Relaxed structures from a DFT study of Mo(NtBu)2(NMe2)2 adsorbed on amorphous SiO2 with 4.1 F per nm²

They can include metastable forms and reference structures, such as a clean host or a free molecule. Learned potentials proposed many of the starting structures, and made any amorphous part.

A slab (C12F6H36MoN4O54Si29), relaxed in r2SCAN+rVV10 with the first 34 atoms held:
142
Lattice="12.0481 0 0 -0.1842 12.0409 0 0 0 34" pbc="T T F"
H 6.495 8.504 5
H 1.397 2.37 5.221
H 5.891 4.253 5.189
H 11.44 11.547 5.236
O 0.269 11.591 5.618
O 0.771 2.226 5.933
O 8.161 3.645 6.092
H 10.633 4.226 6.212
Si 6.606 3.958 6.436
Si 6.571 8.685 6.449
Si 0.771 0.764 6.654
O 7.192 10.182 6.744
H 2.94 4.14 6.884
Si 9.444 3.98 7.027
O 5.941 2.668 7.147
O 7.549 7.546 7.092
O 5.076 8.57 7.086
O 2.237 0.405 7.21
O 6.488 5.182 7.481
O 9.145 0.083 7.704
O 11.695 0.874 7.784
O 9.067 5.368 7.81
O 3.884 10.753 7.875
O 9.703 2.679 7.951
Si 7.654 6.183 7.968
Si 7.948 10.878 8
Si 3.326 0.06 8.346
Si 10.2 1.178 8.301
Si 4.285 9.267 8.312
O 8.806 9.659 8.647
O 2.967 8.441 8.835
O 6.863 11.426 9.101
O 5.329 9.28 9.562
O 2.308 11.819 9.685
Si 3.006 4.296 8.326
O 3.016 5.889 8.462
O 4.471 1.161 8.659
Si 5.351 2.516 8.654
O 4.374 3.743 8.99
O 1.794 3.572 9.124
O 7.325 6.439 9.527
Si 2.828 7.021 9.569
O 6.533 2.617 9.768
O 10.342 1.099 9.904
O 1.362 6.798 10.223
Si 9.187 9.486 10.223
O 11.719 3.289 10.533
O 10.66 10.038 10.517
Si 1.29 3.331 10.65
O 4.114 7.032 10.579
O 9.015 7.971 10.728
Si 7.101 11.496 10.708
O 9.031 3.185 10.753
Si 10.449 2.379 10.902
Si 4.979 8.378 10.912
Si 7.599 2.444 10.964
Si 7.694 7.069 10.962
Si 2 0.294 11.134
O 7.955 0.872 11.057
O 8.141 10.348 11.101
O 1.936 1.929 11.209
O 0.329 11.792 11.39
O 6.41 7.913 11.517
O 1.688 4.612 11.579
Si 1.124 6.156 11.71
O 5.851 11.373 11.739
Si 11.398 10.601 11.838
O 4.039 9.265 11.88
O 8.074 5.935 12.04
O 2.771 11.63 12.244
O 10.715 1.847 12.397
O 7.043 2.813 12.448
O 11.709 6.243 12.377
O 0.158 9.346 12.436
O 1.984 7.234 12.607
Si 3.364 10.283 12.942
O 10.335 11.278 12.887
Si 1.157 8.439 13.34
Si 10.229 0.733 13.443
H 3.895 5.601 13.401
Si 5.885 11.398 13.377
F 9.175 4.08 13.48
Si 8.662 5.58 13.487
O 8.706 1.086 13.835
Si 7.336 1.943 13.795
O 2.275 9.501 13.849
O 6.155 0.856 13.945
F 7.112 10.55 13.88
O 4.536 10.751 13.948
H 2.944 4.226 13.98
O 9.882 6.449 14.024
F 0.433 4.891 14.142
Si 11.525 6.265 14.122
C 3.63 5.012 14.287
F 7.477 5.681 14.518
O 0.264 7.692 14.46
H 4.552 4.56 14.679
H 4.115 7.561 14.7
F 11.073 0.9 14.766
H 1.409 1.585 14.777
H 3.146 1.933 14.888
F 7.252 2.894 15.04
N 3.019 5.877 15.288
C 2.294 1.492 15.408
H 2.501 0.431 15.568
H 10.851 3.863 15.646
C 3.889 6.995 15.612
N 11.458 5.869 16.013
H 4.844 6.641 16.025
H 9.548 4.951 16.193
C 10.606 4.691 16.309
H 3.413 7.665 16.324
Mo 1.517 5.284 16.38
N 1.682 3.558 16.491
H 9.973 7.284 16.529
C 2.064 2.194 16.756
C 10.977 6.988 16.849
H 11.645 7.84 16.76
H 0.011 1.525 16.949
H 4.147 2.72 17.043
H 10.759 4.366 17.342
C 0.933 1.508 17.529
C 3.359 2.181 17.573
H 1.195 0.467 17.73
H 3.688 1.152 17.733
N 1.803 6.049 17.922
H 10.938 6.674 17.895
H 0.761 2.015 18.48
H 3.206 2.652 18.545
H 4.187 6.713 18.889
H 3.967 4.962 19.027
C 2.149 6.107 19.319
H 2.242 8.273 19.312
C 3.667 5.927 19.439
H 1.695 4.019 19.668
H 0.659 7.621 19.758
C 1.735 7.479 19.863
H 0.338 5.113 19.976
C 1.419 4.993 20.074
H 3.971 5.974 20.487
H 1.996 7.564 20.92
H 1.676 5.018 21.135

A slab (C12F6H36MoN4O54Si29), relaxed in r2SCAN+rVV10 with the first 34 atoms held:
142
Lattice="12.0481 0 0 -0.1842 12.0409 0 0 0 34" pbc="T T F"
H 6.495 8.504 5
H 1.397 2.37 5.221
H 5.891 4.253 5.189
H 11.44 11.547 5.236
O 0.269 11.591 5.618
O 0.771 2.226 5.933
O 8.161 3.645 6.092
H 10.633 4.226 6.212
Si 6.606 3.958 6.436
Si 6.571 8.685 6.449
Si 0.771 0.764 6.654
O 7.192 10.182 6.744
H 2.94 4.14 6.884
Si 9.444 3.98 7.027
O 5.941 2.668 7.147
O 7.549 7.546 7.092
O 5.076 8.57 7.086
O 2.237 0.405 7.21
O 6.488 5.182 7.481
O 9.145 0.083 7.704
O 11.695 0.874 7.784
O 9.067 5.368 7.81
O 3.884 10.753 7.875
O 9.703 2.679 7.951
Si 7.654 6.183 7.968
Si 7.948 10.878 8
Si 3.326 0.06 8.346
Si 10.2 1.178 8.301
Si 4.285 9.267 8.312
O 8.806 9.659 8.647
O 2.967 8.441 8.835
O 6.863 11.426 9.101
O 5.329 9.28 9.562
O 2.308 11.819 9.685
Si 3.013 4.297 8.328
O 3.025 5.893 8.458
O 4.472 1.161 8.658
Si 5.358 2.514 8.659
O 4.378 3.742 8.991
O 1.796 3.599 9.141
O 7.322 6.446 9.528
Si 2.851 7.021 9.568
O 6.542 2.623 9.771
O 10.353 1.101 9.903
Si 9.182 9.48 10.223
O 1.403 6.784 10.263
O 10.661 10.028 10.497
O 11.738 3.283 10.562
O 4.127 7.037 10.583
Si 1.308 3.316 10.664
O 9.009 7.965 10.742
Si 7.103 11.497 10.709
O 9.05 3.185 10.753
Si 10.46 2.368 10.917
Si 4.971 8.398 10.92
O 7.962 0.871 11.044
Si 7.615 2.445 10.965
Si 7.668 7.08 10.968
Si 2.003 0.29 11.134
O 8.144 10.348 11.1
O 1.964 1.922 11.197
O 0.321 11.81 11.364
O 6.406 7.952 11.518
O 1.721 4.579 11.624
Si 1.187 6.117 11.731
O 5.853 11.367 11.736
Si 11.402 10.61 11.808
O 3.994 9.275 11.86
O 7.99 5.947 12.069
O 11.725 6.096 12.343
O 2.756 11.622 12.251
O 10.715 1.829 12.409
O 0.201 9.35 12.359
O 7.085 2.815 12.453
H 4.013 5.397 12.708
O 1.927 7.204 12.698
O 10.345 11.259 12.87
Si 3.357 10.287 12.955
H 5.693 5.064 13.115
Si 1.136 8.481 13.358
Si 5.89 11.395 13.378
Si 10.232 0.708 13.455
F 9.253 4.217 13.514
C 4.665 4.988 13.491
Si 8.595 5.652 13.523
H 4.429 3.932 13.622
H 4.134 7.506 13.73
O 8.704 1.053 13.823
Si 7.348 1.934 13.8
O 6.155 0.857 13.933
Si 11.341 6.468 13.892
O 9.749 6.696 13.945
O 2.261 9.513 13.872
F 7.118 10.545 13.871
O 4.543 10.74 13.941
H 3.015 1.888 13.969
H 1.632 2.984 14.158
H 1.418 1.237 14.397
H 5.764 7.367 14.407
O 0.099 7.784 14.403
C 2.103 2.075 14.54
F 7.492 5.687 14.625
C 4.706 7.128 14.585
N 4.488 5.706 14.732
F 11.066 0.841 14.78
F 11.732 5.253 14.81
F 7.296 2.901 15.025
H 4.382 7.663 15.478
H 3.998 0.725 15.988
C 2.442 2.237 16.028
N 3.407 3.298 16.139
H 2.398 0.107 16.445
H 0.731 3.486 16.462
Mo 4.109 4.871 16.476
C 3.089 0.948 16.55
H 1.907 8.287 16.645
H 0.454 1.758 16.75
C 1.184 2.566 16.832
H 0.471 6.228 17.041
H 5.788 2.456 17.402
N 3.128 6.03 17.364
N 5.737 4.543 17.523
H 3.348 1.054 17.605
H 7.368 3.22 17.655
C 2.236 8.241 17.684
H 3.244 8.656 17.747
H 1.44 2.706 17.883
C 6.301 3.269 17.911
H 7.479 5.675 17.863
H 5.972 6.604 17.855
C 0.806 6.218 18.078
C 6.419 5.655 18.153
C 2.223 6.788 18.18
H 1.567 8.859 18.288
H 0.788 5.186 18.432
H 0.11 6.808 18.68
H 6.216 3.116 18.998
H 6.372 5.584 19.25
C 2.709 6.728 19.634
H 3.719 7.132 19.712
H 2.725 5.693 19.979
H 2.048 7.305 20.284

A slab (C12F6H36MoN4O54Si29), relaxed in r2SCAN+rVV10 with the first 34 atoms held:
142
Lattice="12.0481 0 0 -0.1842 12.0409 0 0 0 34" pbc="T T F"
H 6.495 8.504 5
H 1.397 2.37 5.221
H 5.891 4.253 5.189
H 11.44 11.547 5.236
O 0.269 11.591 5.618
O 0.771 2.226 5.933
O 8.161 3.645 6.092
H 10.633 4.226 6.212
Si 6.606 3.958 6.436
Si 6.571 8.685 6.449
Si 0.771 0.764 6.654
O 7.192 10.182 6.744
H 2.94 4.14 6.884
Si 9.444 3.98 7.027
O 5.941 2.668 7.147
O 7.549 7.546 7.092
O 5.076 8.57 7.086
O 2.237 0.405 7.21
O 6.488 5.182 7.481
O 9.145 0.083 7.704
O 11.695 0.874 7.784
O 9.067 5.368 7.81
O 3.884 10.753 7.875
O 9.703 2.679 7.951
Si 7.654 6.183 7.968
Si 7.948 10.878 8
Si 3.326 0.06 8.346
Si 10.2 1.178 8.301
Si 4.285 9.267 8.312
O 8.806 9.659 8.647
O 2.967 8.441 8.835
O 6.863 11.426 9.101
O 5.329 9.28 9.562
O 2.308 11.819 9.685
Si 2.982 4.287 8.342
O 2.985 5.884 8.488
O 4.476 1.158 8.661
Si 5.357 2.517 8.66
O 4.355 3.731 8.991
O 1.765 3.602 9.179
O 7.317 6.464 9.521
Si 2.846 7.027 9.588
O 6.549 2.642 9.765
O 10.31 1.046 9.895
Si 9.206 9.501 10.219
O 1.412 6.806 10.324
O 10.695 10.021 10.472
O 4.134 7.04 10.589
O 11.739 3.153 10.68
Si 1.298 3.292 10.707
O 9.017 7.986 10.741
Si 7.102 11.501 10.706
O 9.072 3.144 10.784
Si 4.977 8.402 10.922
Si 10.435 2.238 10.999
Si 7.607 2.472 10.982
Si 7.676 7.104 10.951
Si 2.024 0.3 11.133
O 7.888 0.887 11.116
O 8.179 10.383 11.094
O 2.038 1.932 11.237
O 0.33 11.86 11.326
O 6.415 7.966 11.521
O 1.682 4.575 11.667
O 5.834 11.312 11.704
Si 1.178 6.121 11.78
Si 11.445 10.63 11.771
O 4.004 9.25 11.894
O 7.997 5.954 12.037
O 0.349 9.392 12.241
O 2.762 11.616 12.258
O 10.59 1.612 12.441
O 7.063 2.913 12.447
O 11.707 6.13 12.392
O 1.93 7.178 12.779
O 10.419 11.187 12.878
Si 3.383 10.292 12.966
Si 1.164 8.524 13.33
Si 5.908 11.424 13.337
Si 8.504 5.775 13.54
Si 10.199 0.552 13.691
F 9.11 4.329 13.714
O 6.177 0.898 13.838
Si 7.327 2.039 13.803
H 0.367 2.673 13.812
F 7.152 10.603 13.838
Si 11.278 6.605 13.897
O 9.681 6.809 13.934
O 2.301 9.517 13.905
O 4.57 10.774 13.943
H 1.153 0.4 14.004
O 8.742 1.321 13.987
O 0.034 7.94 14.352
F 7.323 5.952 14.549
C 11.836 2.536 14.731
H 10.968 3.186 14.698
C 0.56 0.271 14.917
N 11.409 1.138 14.884
F 11.662 5.477 14.932
F 7.056 3 15.019
H 0.085 11.268 15.017
F 9.558 11.492 15.044
H 0.41 2.824 15.578
H 1.183 0.537 15.772
H 6.014 0.674 16.295
H 6.881 10.385 16.305
Mo 10.088 0.649 16.815
H 0.725 9.803 16.928
H 9.615 4.362 17.088
H 11.135 9.146 17.055
H 8.413 3.067 17.165
N 8.47 0.323 17.382
C 6.077 0.706 17.381
C 6.844 10.422 17.394
N 10.397 2.452 17.488
C 9.336 3.434 17.606
H 11.964 3.857 17.59
C -0.057 9.504 17.628
H 6.228 1.742 17.686
H 5.879 10.036 17.728
N 11.083 11.724 17.659
H 5.126 0.357 17.791
H 7.633 9.776 17.783
C 7.036 11.861 17.888
H 0.375 2.181 17.96
C 11.636 2.925 18.068
H 0.326 8.685 18.242
C 11.584 10.684 18.52
H 1.52 11.56 18.549
H 9.154 3.684 18.662
H 9.638 9.867 18.991
H 11.5 3.136 19.139
C 0.76 11.235 19.262
C 7.071 11.902 19.42
C 10.512 10.25 19.518
H 7.427 0.882 19.767
H 7.867 11.266 19.805
H 6.118 11.553 19.824
H 0.662 0.047 19.881
H 1.192 10.465 19.904
H 10.202 11.097 20.132
H 10.899 9.466 20.172

A slab (C12F6H36MoN4O54Si29), relaxed in r2SCAN+rVV10 with the first 34 atoms held:
142
Lattice="12.0481 0 0 -0.1842 12.0409 0 0 0 34" pbc="T T F"
H 6.495 8.504 5
H 1.397 2.37 5.221
H 5.891 4.253 5.189
H 11.44 11.547 5.236
O 0.269 11.591 5.618
O 0.771 2.226 5.933
O 8.161 3.645 6.092
H 10.633 4.226 6.212
Si 6.606 3.958 6.436
Si 6.571 8.685 6.449
Si 0.771 0.764 6.654
O 7.192 10.182 6.744
H 2.94 4.14 6.884
Si 9.444 3.98 7.027
O 5.941 2.668 7.147
O 7.549 7.546 7.092
O 5.076 8.57 7.086
O 2.237 0.405 7.21
O 6.488 5.182 7.481
O 9.145 0.083 7.704
O 11.695 0.874 7.784
O 9.067 5.368 7.81
O 3.884 10.753 7.875
O 9.703 2.679 7.951
Si 7.654 6.183 7.968
Si 7.948 10.878 8
Si 3.326 0.06 8.346
Si 10.2 1.178 8.301
Si 4.285 9.267 8.312
O 8.806 9.659 8.647
O 2.967 8.441 8.835
O 6.863 11.426 9.101
O 5.329 9.28 9.562
O 2.308 11.819 9.685
Si 3.012 4.301 8.328
O 3.018 5.895 8.479
O 4.473 1.162 8.659
Si 5.359 2.515 8.663
O 4.376 3.743 8.989
O 1.791 3.602 9.132
O 7.308 6.45 9.523
Si 2.847 7.029 9.584
O 6.531 2.629 9.792
O 10.354 1.101 9.899
Si 9.176 9.472 10.221
O 1.401 6.81 10.288
O 11.721 3.3 10.539
O 10.664 9.996 10.48
Si 1.289 3.326 10.649
O 4.117 7.052 10.606
O 8.998 7.957 10.743
Si 7.108 11.502 10.71
O 9.049 3.188 10.756
Si 10.46 2.37 10.909
Si 4.97 8.41 10.93
O 7.981 0.873 11.021
Si 7.619 2.443 10.976
Si 7.655 7.077 10.965
Si 1.984 0.299 11.12
O 8.145 10.347 11.1
O 1.935 1.929 11.184
O 0.3 11.817 11.308
O 6.401 7.953 11.526
O 1.696 4.585 11.617
Si 1.178 6.126 11.746
Si 11.429 10.59 11.769
O 5.868 11.403 11.755
O 4.018 9.294 11.889
O 7.966 5.93 12.054
O 11.711 6.119 12.35
O 0.282 9.353 12.286
O 2.714 11.631 12.254
O 10.746 1.817 12.39
O 7.12 2.786 12.482
H 4.967 4.314 12.475
O 1.933 7.183 12.74
O 10.39 11.219 12.856
H 4.051 2.217 12.971
Si 3.351 10.314 12.96
H 3.638 5.221 13.211
Si 1.151 8.493 13.35
Si 10.29 0.676 13.429
C 4.596 4.731 13.424
Si 5.901 11.408 13.401
F 9.287 4.24 13.493
Si 8.581 5.65 13.505
H 2.602 2.911 13.725
O 8.756 0.982 13.785
Si 7.427 1.908 13.824
H 5.294 5.491 13.764
C 3.638 2.593 13.919
Si 11.308 6.521 13.887
O 9.711 6.723 13.929
O 2.276 9.516 13.881
F 7.075 10.476 13.877
O 4.512 10.826 13.944
O 6.237 0.841 14.012
N 4.452 3.684 14.422
O 0.051 7.856 14.368
H 3.614 1.764 14.625
F 7.463 5.662 14.595
F 11.151 0.821 14.733
H 4.723 7.788 14.702
F 11.718 5.342 14.844
F 7.536 2.865 15.05
H 2.443 7.069 15.612
C 5.048 8.044 15.715
H 0.595 2.998 15.831
H 6.118 7.842 15.792
H 4.875 9.109 15.875
H 1.276 1.449 16.349
Mo 4.437 4.09 16.378
N 4.571 5.83 16.511
C 2.767 7.454 16.581
H 2.533 8.52 16.639
C 0.804 2.369 16.697
C 4.27 7.215 16.745
N 2.961 3.384 17.011
H 11.905 2.111 17.174
H 0.832 5.033 17.283
H 6.787 1.382 17.357
N 5.926 3.303 17.388
H 8.019 3.533 17.434
H 2.211 6.925 17.355
H 5.017 1.413 17.463
H 7.088 5.039 17.502
C 1.722 3.103 17.68
C 5.928 1.914 17.792
C 7.111 4.004 17.835
C 1.057 4.401 18.143
C 4.717 7.59 18.162
H 5.79 7.426 18.278
H 4.501 8.641 18.364
H 2.491 1.276 18.56
H 0.124 4.186 18.671
H 1.722 4.947 18.816
H 5.998 1.816 18.886
C 2.024 2.206 18.887
H 7.185 3.986 18.932
H 4.193 6.975 18.896
H 1.103 1.963 19.423
H 2.706 2.712 19.572

The free adsorbate (C12H30MoN4), relaxed in r2SCAN+rVV10:
47
C12H30MoN4
Mo -0.239 0.445 -0.615
C -1.03 -3.235 0.343
C 0.209 -2.668 -0.359
C 0.489 -3.452 -1.647
C 1.423 -2.745 0.572
N -0.049 -1.298 -0.711
H -1.9 -3.169 -0.311
H -1.239 -2.668 1.251
H -0.873 -4.283 0.611
H 1.365 -3.045 -2.155
H 0.674 -4.505 -1.423
H -0.365 -3.384 -2.324
H 1.225 -2.195 1.493
H 2.297 -2.304 0.089
H 1.648 -3.783 0.826
C -0.212 0.319 3.168
C 0.572 1.31 2.302
C 0.284 2.745 2.759
C 2.074 1.023 2.395
N 0.156 1.179 0.931
H -1.283 0.507 3.081
H -0.017 -0.703 2.84
H 0.077 0.412 4.218
H 0.824 3.457 2.133
H -0.784 2.96 2.683
H 0.594 2.887 3.796
H 2.285 0.007 2.059
H 2.423 1.133 3.425
H 2.631 1.716 1.762
C 1.557 2.554 -1.842
N 0.966 1.237 -1.957
C 1.364 0.567 -3.177
H 1.23 3.21 -2.661
H 1.277 3.019 -0.899
H 2.655 2.495 -1.89
H 1.035 1.128 -4.063
H 0.933 -0.431 -3.224
H 2.459 0.477 -3.234
C -2.988 0.007 -1.8
N -2.134 0.836 -0.976
C -2.839 1.989 -0.455
H -2.448 -0.872 -2.148
H -3.35 0.558 -2.679
H -3.871 -0.328 -1.236
H -2.188 2.577 0.189
H -3.719 1.678 0.128
H -3.198 2.636 -1.267
